Relaxed crystal structures

Nd3Cu4Ge4 (Immm), relaxed in PBEsol:
{"group": "Immm", "cell": {"a": 4.271, "b": 6.644, "c": 14.11}, "sites": [["Nd", "2a", 0, 0, 0], ["Nd", "4j", 0.5, 0, 0.3675], ["Cu", "8l", 0, 0.3142, 0.3336], ["Ge", "4h", 0, 0.1893, 0.5], ["Ge", "4i", 0, 0, 0.2164]]}

ThCu2Ge2 (I4/mmm), relaxed in PBEsol:
{"group": "I4/mmm", "cell": {"a": 4.145, "c": 9.963}, "sites": [["Th", "2a", 0, 0, 0], ["Cu", "4d", 0, 0.5, 0.25], ["Ge", "4e", 0, 0, 0.3753]]}

NdCu2Si2 (I4/mmm), relaxed in r2SCAN:
{"group": "I4/mmm", "cell": {"a": 4.066, "c": 9.898}, "sites": [["Nd", "2a", 0, 0, 0], ["Cu", "4d", 0, 0.5, 0.25], ["Si", "4e", 0, 0, 0.3783]]}
